Relaxed structures: Fm-3m Co2MnGe(110) on F-43m AlP(110)

1 cell of Co2MnGe(110) on 1 of AlP(110), with [1-10] along [1-10]; the film is strained by −3.6% and −3.6% in the plane and +4.0% along its normal. The learned potential PET-MAD placed the film on the substrate, for up to three pairs of terminations. DFT then relaxed up to 6 Å on each side of the interface, with the rest of the substrate held and the rest of the film rigid, and the same atoms of each slab alone.

The interface (10 Al, 12 Co, 6 Ge, 6 Mn and 10 P atoms), relaxed in r2SCAN+rVV10:
44
Lattice="3.8633 0 0 0 5.4636 0 0 0 43.2" pbc="T T F"
P 3.858 1.223 6.65
Al 1.927 2.326 7.258
Al 3.863 0.003 8.672
P 1.93 4.099 8.767
P 0 1.342 10.666
Al 1.933 2.717 10.704
Al 0 0 12.612
P 1.932 4.098 12.612
P 0 1.366 14.544
Al 1.932 2.732 14.544
Al 0 0 16.476
P 1.932 4.098 16.476
P 0 1.366 18.407
Al 1.932 2.732 18.407
Al 3.862 5.45 20.327
P 1.93 4.085 20.354
P 3.856 1.371 22.246
Al 1.923 2.738 22.303
Al 3.844 5.438 24.106
P 1.908 3.858 24.373
Co 1.89 5.393 26.022
Mn 3.825 3.94 26.137
Co 1.892 2.61 26.205
Ge 3.823 1.305 26.287
Mn 1.889 1.234 28.234
Ge 1.889 3.986 28.23
Co 3.821 5.325 28.219
Co 3.821 2.636 28.27
Ge 3.816 1.24 30.295
Co 1.885 2.602 30.292
Mn 3.816 3.976 30.307
Co 1.884 5.344 30.29
Mn 1.881 1.24 32.349
Co 3.812 2.606 32.349
Ge 1.881 3.972 32.349
Co 3.812 5.338 32.349
Ge 3.812 1.24 34.433
Co 1.881 2.606 34.433
Mn 3.812 3.972 34.433
Co 1.881 5.338 34.433
Mn 1.881 1.24 36.518
Co 3.812 2.606 36.518
Ge 1.881 3.972 36.518
Co 3.812 5.338 36.518

The strained slab of Fm-3m Co2MnGe(110) alone (12 Co, 6 Ge and 6 Mn atoms), relaxed in r2SCAN+rVV10:
24
Lattice="3.8633 0 0 0 5.4636 0 0 0 24" pbc="T T F"
Co 1.587 0.118 6.928
Ge 3.519 1.436 6.869
Co 1.587 2.755 6.928
Mn 3.519 4.168 6.852
Co 3.519 0.065 8.947
Co 3.519 2.807 8.947
Ge 1.587 4.168 8.936
Mn 1.587 1.436 8.959
Co 1.587 0.076 10.999
Ge 3.519 1.436 10.987
Co 1.587 2.797 10.999
Mn 3.519 4.168 10.994
Co 3.519 0.07 13.042
Mn 1.587 1.436 13.042
Co 3.519 2.802 13.042
Ge 1.587 4.168 13.042
Co 1.587 0.07 15.127
Ge 3.519 1.436 15.127
Co 1.587 2.802 15.127
Mn 3.519 4.168 15.127
Co 3.519 0.07 17.211
Mn 1.587 1.436 17.211
Co 3.519 2.802 17.211
Ge 1.587 4.168 17.211
